Relaxed crystal structures

Y12RuTa3O28 (P2), relaxed in r2SCAN:
{"group": "P2", "cell": {"a": 7.415, "b": 7.481, "c": 10.471, "beta": 89.96}, "sites": [["Y", "1a", 0, 0.9676, 0], ["Y", "1c", 0.5, 0.0265, 0], ["Y", "1b", 0, 0.4659, 0.5], ["Y", "1d", 0.5, 0.5271, 0.5], ["Ru", "1a", 0, 0.498, 0], ["Ta", "1c", 0.5, 0.4992, 0], ["Ta", "1b", 0, 0.9953, 0.5], ["Ta", "1d", 0.5, -0.0004, 0.5], ["Y", "2e", 0.2571, 0.2311, 0.2663], ["Y", "2e", 0.2436, 0.7633, 0.2676], ["Y", "2e", 0.2566, 0.7286, 0.7681], ["Y", "2e", 0.242, 0.2652, 0.7692], ["O", "2e", 0.2487, -0.0031, 0.1393], ["O", "2e", 0.2498, 0.4966, 0.639], ["O", "2e", 0.25, -0.0027, 0.4331], ["O", "2e", 0.2475, 0.4982, 0.9338], ["O", "2e", 0.25, -0.0037, 0.871], ["O", "2e", 0.2501, 0.4969, 0.3707], ["O", "2e", 0.541, 0.1795, 0.3715], ["O", "2e", 0.9592, 0.8154, 0.3713], ["O", "2e", 0.5401, 0.6791, 0.8715], ["O", "2e", 0.9612, 0.315, 0.8757], ["O", "2e", 0.9757, 0.2016, 0.3763], ["O", "2e", 0.5251, 0.7926, 0.377], ["O", "2e", 0.9736, 0.6977, 0.8782], ["O", "2e", 0.5239, 0.2928, 0.8771]]}

Y12Ta2WTcO28 (P2), relaxed in r2SCAN:
{"group": "P2", "cell": {"a": 7.413, "b": 7.489, "c": 10.467, "beta": 90.42}, "sites": [["Y", "1a", 0, 0.9676, 0], ["Y", "1c", 0.5, 0.022, 0], ["Y", "1b", 0, 0.4555, 0.5], ["Y", "1d", 0.5, 0.518, 0.5], ["Tc", "1a", 0, 0.4862, 0], ["W", "1c", 0.5, 0.4876, 0], ["Ta", "1b", 0, 0.9854, 0.5], ["Ta", "1d", 0.5, 0.989, 0.5], ["Y", "2e", 0.2505, 0.2201, 0.2649], ["Y", "2e", 0.2366, 0.7528, 0.268], ["Y", "2e", 0.2548, 0.7187, 0.7682], ["Y", "2e", 0.2412, 0.2539, 0.7686], ["O", "2e", 0.2581, 0.9836, 0.1393], ["O", "2e", 0.2505, 0.4862, 0.6394], ["O", "2e", 0.2487, 0.9863, 0.4328], ["O", "2e", 0.2555, 0.486, 0.9359], ["O", "2e", 0.256, 0.9853, 0.8707], ["O", "2e", 0.2484, 0.4856, 0.3703], ["O", "2e", 0.5397, 0.1672, 0.3708], ["O", "2e", 0.9572, 0.8044, 0.3721], ["O", "2e", 0.5489, 0.6546, 0.8743], ["O", "2e", 0.9701, 0.2878, 0.8743], ["O", "2e", 0.974, 0.1909, 0.3774], ["O", "2e", 0.5232, 0.7811, 0.3761], ["O", "2e", 0.9807, 0.6933, 0.8753], ["O", "2e", 0.5291, 0.2879, 0.8803]]}

Y11Ta4TcO28 (P1), relaxed in r2SCAN:
{"group": "P1", "cell": {"a": 7.425, "b": 10.465, "c": 7.464, "alpha": 90.74, "beta": 89.64, "gamma": 90.76}, "sites": [["Y", "1a", 0.9676, 0, 0], ["Y", "1a", 0.0173, 0.0154, 0.508], ["Y", "1a", 0.5069, 0.4987, -0.0032], ["Y", "1a", 0.4553, 0.5149, 0.4959], ["Ta", "1a", 0.4918, 0.0132, 0.0095], ["Ta", "1a", 0.4945, 0.0054, 0.509], ["Ta", "1a", 0.9855, 0.5135, -0.0013], ["Ta", "1a", -0.0162, 0.5082, 0.4992], ["Tc", "1a", 0.258, 0.2664, 0.2678], ["Y", "1a", 0.2111, 0.7474, 0.7573], ["Y", "1a", 0.7775, 0.2741, 0.2564], ["Y", "1a", 0.7425, 0.7343, 0.7541], ["Y", "1a", 0.7116, 0.7676, 0.2525], ["Y", "1a", 0.7316, 0.2367, 0.7575], ["Y", "1a", 0.245, 0.7816, 0.2582], ["Y", "1a", 0.262, 0.2499, 0.7547], ["O", "1a", 0.0288, 0.1603, 0.2528], ["O", "1a", -0.0279, 0.8722, 0.7476], ["O", "1a", 0.4678, 0.6448, 0.2414], ["O", "1a", 0.5037, 0.3695, 0.7366], ["O", "1a", 0.9731, 0.4608, 0.2472], ["O", "1a", -0.0226, 0.5805, 0.7472], ["O", "1a", 0.4828, 0.9451, 0.2561], ["O", "1a", 0.4998, 0.0751, 0.7601], ["O", "1a", -0.0265, 0.8844, 0.2626], ["O", "1a", 0.0012, 0.1379, 0.7658], ["O", "1a", 0.498, 0.3704, 0.2605], ["O", "1a", 0.4687, 0.6357, 0.76], ["O", "1a", 0.2007, 0.3833, 0.5055], ["O", "1a", 0.1857, 0.6349, 0.4782], ["O", "1a", 0.7887, 0.3806, 0.9748], ["O", "1a", 0.7634, 0.6274, 0.0237], ["O", "1a", 0.6446, 0.8611, 0.5414], ["O", "1a", 0.7024, 0.1188, 0.4692], ["O", "1a", 0.2779, 0.9042, 0.9732], ["O", "1a", 0.3388, 0.1641, 0.0505], ["O", "1a", 0.1905, 0.4115, 0.9426], ["O", "1a", 0.133, 0.6627, 0.0408], ["O", "1a", 0.8384, 0.361, 0.5437], ["O", "1a", 0.7742, 0.618, 0.468], ["O", "1a", 0.6779, 0.8816, 0.9764], ["O", "1a", 0.7115, 0.1252, 0.0428], ["O", "1a", 0.2756, 0.8885, 0.5354], ["O", "1a", 0.2953, 0.1297, 0.4935]]}

LaY10Ta4TcO28 (P2), relaxed in r2SCAN:
{"group": "P2", "cell": {"a": 7.398, "b": 7.597, "c": 10.448, "beta": 90.24}, "sites": [["La", "1a", 0, 0, 0], ["Y", "1b", 0, 0.4619, 0.5], ["Y", "1d", 0.5, 0.5374, 0.5], ["Y", "2e", 0.2487, 0.7676, 0.267], ["Y", "2e", 0.2522, 0.2721, 0.7686], ["Y", "2e", 0.2604, 0.2363, 0.2669], ["Y", "2e", 0.2619, 0.7325, 0.7692], ["Ta", "1a", 0, 0.5011, 0], ["Ta", "1b", 0, 0.0019, 0.5], ["Ta", "1c", 0.5, 0.5017, 0], ["Ta", "1d", 0.5, 0.003, 0.5], ["Tc", "1c", 0.5, 0.005, 0], ["O", "2e", 0.0265, 0.2078, 0.6232], ["O", "2e", 0.0302, 0.6974, 0.1251], ["O", "2e", 0.0367, 0.3064, 0.1245], ["O", "2e", 0.0456, 0.8316, 0.6322], ["O", "2e", 0.2479, 0.5021, 0.9327], ["O", "2e", 0.2501, 0.0017, 0.4305], ["O", "2e", 0.2497, 0.5022, 0.3705], ["O", "2e", 0.2508, 0.5026, 0.6403], ["O", "2e", 0.2791, 0.0021, 0.8734], ["O", "2e", 0.2826, 0.0014, 0.1356], ["O", "2e", 0.4574, 0.1808, 0.6272], ["O", "2e", 0.4594, 0.6805, 0.1303], ["O", "2e", 0.4694, 0.3185, 0.1304], ["O", "2e", 0.4736, 0.7969, 0.6217]]}

Y11ThTa3TcO28 (P2), relaxed in r2SCAN:
{"group": "P2", "cell": {"a": 7.447, "b": 7.482, "c": 10.508, "beta": 90.39}, "sites": [["Th", "1a", 0, 0.9956, 0], ["Y", "1c", 0.5, 0.0331, 0], ["Y", "1b", 0, 0.4677, 0.5], ["Y", "1d", 0.5, 0.5309, 0.5], ["Tc", "1a", 0, 0.4987, 0], ["Ta", "1c", 0.5, 0.5023, 0], ["Ta", "1b", 0, 0.998, 0.5], ["Ta", "1d", 0.5, 0.0019, 0.5], ["Y", "2e", 0.2535, 0.2348, 0.2665], ["Y", "2e", 0.2421, 0.7637, 0.2676], ["Y", "2e", 0.2581, 0.7289, 0.7679], ["Y", "2e", 0.2464, 0.2712, 0.7663], ["O", "2e", 0.2541, -0.0019, 0.1386], ["O", "2e", 0.2509, 0.5006, 0.6368], ["O", "2e", 0.2493, -0.0001, 0.433], ["O", "2e", 0.2506, 0.4986, 0.9298], ["O", "2e", 0.256, 0.0001, 0.8699], ["O", "2e", 0.2487, 0.499, 0.3703], ["O", "2e", 0.5387, 0.1824, 0.3721], ["O", "2e", 0.9577, 0.8196, 0.3713], ["O", "2e", 0.5427, 0.6806, 0.8713], ["O", "2e", 0.9711, 0.2925, 0.8761], ["O", "2e", 0.974, 0.2056, 0.3776], ["O", "2e", 0.5242, 0.7948, 0.3774], ["O", "2e", 0.978, 0.7061, 0.8755], ["O", "2e", 0.5291, 0.2947, 0.8775]]}

Y11PaTa3MoO28 (P2), relaxed in r2SCAN:
{"group": "P2", "cell": {"a": 7.439, "b": 7.452, "c": 10.493, "beta": 90.95}, "sites": [["Pa", "1a", 0, 0.9968, 0], ["Y", "1c", 0.5, 0.0305, 0], ["Y", "1b", 0, 0.4706, 0.5], ["Y", "1d", 0.5, 0.5304, 0.5], ["Mo", "1a", 0, 0.4988, 0], ["Ta", "1c", 0.5, 0.5026, 0], ["Ta", "1b", 0, 0.9984, 0.5], ["Ta", "1d", 0.5, 0.0014, 0.5], ["Y", "2e", 0.2484, 0.2339, 0.2649], ["Y", "2e", 0.2376, 0.7639, 0.2658], ["Y", "2e", 0.2602, 0.7293, 0.7684], ["Y", "2e", 0.2485, 0.271, 0.7669], ["O", "2e", 0.2466, 0.9976, 0.1327], ["O", "2e", 0.2524, 0.5007, 0.6354], ["O", "2e", 0.2482, 0, 0.4312], ["O", "2e", 0.2553, 0.4988, 0.9221], ["O", "2e", 0.2502, 0.0004, 0.8746], ["O", "2e", 0.2459, 0.4989, 0.3674], ["O", "2e", 0.5374, 0.1812, 0.3713], ["O", "2e", 0.956, 0.8171, 0.3727], ["O", "2e", 0.5476, 0.6852, 0.8735], ["O", "2e", 0.9804, 0.27, 0.8784], ["O", "2e", 0.9724, 0.2063, 0.378], ["O", "2e", 0.522, 0.7944, 0.3769], ["O", "2e", 0.9874, 0.728, 0.878], ["O", "2e", 0.5349, 0.2924, 0.8785]]}

Ce2Y15Ta5Tc2O42 (P1), relaxed in r2SCAN:
{"group": "P1", "cell": {"a": 7.442, "b": 16.132, "c": 7.467, "alpha": 90.76, "beta": 89.82, "gamma": 77.38}, "sites": [["Ce", "1a", 0.9901, 0.0074, 0.0081], ["Ce", "1a", 0.6418, 0.6706, 0.0048], ["Tc", "1a", 0.1627, 0.1757, 0.2681], ["Tc", "1a", 0.1484, 0.673, 0.0057], ["Ta", "1a", 0.4933, 0.0067, 0.0106], ["Ta", "1a", 0.4954, 0.0031, 0.5108], ["Ta", "1a", 0.8104, 0.3415, 0.9964], ["Ta", "1a", 0.8082, 0.3415, 0.497], ["Ta", "1a", 0.1514, 0.6703, 0.5054], ["Y", "1a", 0.0204, 0.0047, 0.5134], ["Y", "1a", 0.6761, 0.1857, 0.2591], ["Y", "1a", 0.6454, 0.1595, 0.7547], ["Y", "1a", 0.175, 0.1672, 0.7468], ["Y", "1a", 0.3381, 0.3341, 0.9957], ["Y", "1a", 0.2797, 0.3425, 0.4936], ["Y", "1a", 0.9638, 0.4967, 0.7596], ["Y", "1a", 0.4936, 0.4931, 0.7554], ["Y", "1a", 0.4505, 0.5143, 0.248], ["Y", "1a", 0.989, 0.5195, 0.2541], ["Y", "1a", 0.6714, 0.6726, 0.5053], ["Y", "1a", 0.3077, 0.8255, 0.754], ["Y", "1a", 0.8468, 0.8248, 0.7604], ["Y", "1a", 0.7995, 0.8484, 0.2597], ["Y", "1a", 0.3309, 0.8476, 0.255], ["O", "1a", 0.9641, 0.1067, 0.2635], ["O", "1a", 0.0337, 0.9146, 0.7555], ["O", "1a", 0.5091, 0.9614, 0.2584], ["O", "1a", 0.4713, 0.0503, 0.7628], ["O", "1a", 0.0298, 0.9215, 0.2624], ["O", "1a", 0.949, 0.0924, 0.7587], ["O", "1a", 0.7159, 0.9182, 0.5482], ["O", "1a", 0.6391, 0.0875, 0.4668], ["O", "1a", 0.328, 0.9279, 0.9737], ["O", "1a", 0.263, 0.0994, 0.0509], ["O", "1a", 0.7225, 0.9227, 0.9762], ["O", "1a", 0.6601, 0.0864, 0.0452], ["O", "1a", 0.3281, 0.9206, 0.5354], ["O", "1a", 0.2477, 0.0823, 0.4936], ["O", "1a", 0.2567, 0.4276, 0.2434], ["O", "1a", 0.3737, 0.2465, 0.7369], ["O", "1a", 0.8137, 0.3069, 0.2463], ["O", "1a", 0.7812, 0.3884, 0.747], ["O", "1a", 0.3651, 0.2454, 0.254], ["O", "1a", 0.259, 0.4237, 0.7555], ["O", "1a", 0.0708, 0.2537, 0.5004], ["O", "1a", 0.9759, 0.4213, 0.4778], ["O", "1a", 0.653, 0.2544, 0.9744], ["O", "1a", 0.5531, 0.4189, 0.0217], ["O", "1a", 0.0432, 0.269, 0.9384], ["O", "1a", 0.9228, 0.4353, 0.0417], ["O", "1a", 0.7099, 0.2444, 0.5457], ["O", "1a", 0.5688, 0.4155, 0.4662], ["O", "1a", 0.6051, 0.7643, 0.2578], ["O", "1a", 0.6851, 0.5817, 0.7492], ["O", "1a", 0.1699, 0.626, 0.2547], ["O", "1a", 0.1279, 0.7184, 0.7546], ["O", "1a", 0.684, 0.5854, 0.262], ["O", "1a", 0.6078, 0.7592, 0.754], ["O", "1a", 0.3669, 0.5815, 0.5393], ["O", "1a", 0.3022, 0.7539, 0.4697], ["O", "1a", 0.9807, 0.5921, 0.9782], ["O", "1a", 0.91, 0.7584, 0.036], ["O", "1a", 0.3927, 0.5889, 0.9794], ["O", "1a", 0.3151, 0.7568, 0.0298], ["O", "1a", 0.9782, 0.5917, 0.5361], ["O", "1a", 0.9077, 0.7543, 0.4754]]}

Y11ThTa3TcO28 (P2), relaxed in PBE0:
{"group": "P2", "cell": {"a": 7.428, "b": 7.476, "c": 10.489, "beta": 90.38}, "sites": [["Th", "1a", 0, 0.9954, 0], ["Y", "1c", 0.5, 0.035, 0], ["Y", "1b", 0, 0.4658, 0.5], ["Y", "1d", 0.5, 0.5331, 0.5], ["Tc", "1a", 0, 0.4985, 0], ["Ta", "1c", 0.5, 0.5023, 0], ["Ta", "1b", 0, 0.998, 0.5], ["Ta", "1d", 0.5, 0.002, 0.5], ["Y", "2e", 0.2534, 0.235, 0.266], ["Y", "2e", 0.242, 0.7634, 0.267], ["Y", "2e", 0.2579, 0.7289, 0.7677], ["Y", "2e", 0.2459, 0.2711, 0.7661], ["O", "2e", 0.2537, -0.0018, 0.1387], ["O", "2e", 0.2507, 0.5006, 0.6371], ["O", "2e", 0.2492, -0.0001, 0.4331], ["O", "2e", 0.2502, 0.4985, 0.9304], ["O", "2e", 0.2556, 0.0002, 0.8704], ["O", "2e", 0.2486, 0.499, 0.3703], ["O", "2e", 0.5388, 0.1809, 0.3717], ["O", "2e", 0.9577, 0.8211, 0.3708], ["O", "2e", 0.5423, 0.6795, 0.871], ["O", "2e", 0.9713, 0.2931, 0.8765], ["O", "2e", 0.9747, 0.2059, 0.3777], ["O", "2e", 0.5237, 0.7945, 0.3774], ["O", "2e", 0.9781, 0.7055, 0.876], ["O", "2e", 0.5285, 0.2946, 0.8776]]}

Y11ThTa3TcO28 (P1), relaxed in r2SCAN:
{"group": "P1", "cell": {"a": 7.519, "b": 10.513, "c": 7.445, "alpha": 90.13, "beta": 90.04, "gamma": 89.84}, "sites": [["Y", "1a", 0.976, 0, 0], ["Y", "1a", 0.0314, -0.0094, 0.5057], ["Y", "1a", 0.4757, 0.478, -0.0132], ["Y", "1a", 0.5391, 0.4947, 0.496], ["Tc", "1a", 0.5086, -0.0082, -0.0013], ["Ta", "1a", 0.5096, -0.0082, 0.5006], ["Ta", "1a", 1.0017, 0.4875, -0.0059], ["Ta", "1a", 0.0056, 0.4857, 0.4981], ["Y", "1a", 0.2349, 0.2497, 0.2522], ["Y", "1a", 0.2469, 0.7213, 0.744], ["Y", "1a", 0.7653, 0.2598, 0.2411], ["Y", "1a", 0.7796, 0.7291, 0.7595], ["Y", "1a", 0.7456, 0.7647, 0.2553], ["Y", "1a", 0.7293, 0.2241, 0.7406], ["Th", "1a", 0.275, 0.7545, 0.236], ["Y", "1a", 0.2681, 0.2149, 0.7556], ["O", "1a", -0.0051, 0.1311, 0.2545], ["O", "1a", 0.0155, 0.8519, 0.7483], ["O", "1a", 0.518, 0.6292, 0.2395], ["O", "1a", 0.4936, 0.3507, 0.7389], ["O", "1a", 0.0044, 0.4236, 0.2456], ["O", "1a", 0.0044, 0.5563, 0.7466], ["O", "1a", 0.5108, 0.922, 0.2508], ["O", "1a", 0.5057, 0.0599, 0.7482], ["O", "1a", 1.01, 0.8662, 0.2539], ["O", "1a", -0.0054, 0.1212, 0.7461], ["O", "1a", 0.4963, 0.3614, 0.2484], ["O", "1a", 0.5183, 0.6185, 0.7496], ["O", "1a", 0.1656, 0.3495, 0.5415], ["O", "1a", 0.2095, 0.604, 0.4644], ["O", "1a", 0.7997, 0.3775, 0.9578], ["O", "1a", 0.8615, 0.6335, 0.0493], ["O", "1a", 0.7001, 0.8696, 0.5405], ["O", "1a", 0.6748, 0.1261, 0.456], ["O", "1a", 0.3299, 0.8545, 0.9618], ["O", "1a", 0.2973, 0.1078, 0.03], ["O", "1a", 0.2006, 0.361, 0.9705], ["O", "1a", 0.2243, 0.6033, 0.0137], ["O", "1a", 0.7945, 0.372, 0.5233], ["O", "1a", 0.8103, 0.6176, 0.4699], ["O", "1a", 0.7207, 0.8722, 0.9776], ["O", "1a", 0.7074, 0.1224, 0.0195], ["O", "1a", 0.3093, 0.862, 0.5249], ["O", "1a", 0.2946, 0.1064, 0.4731]]}
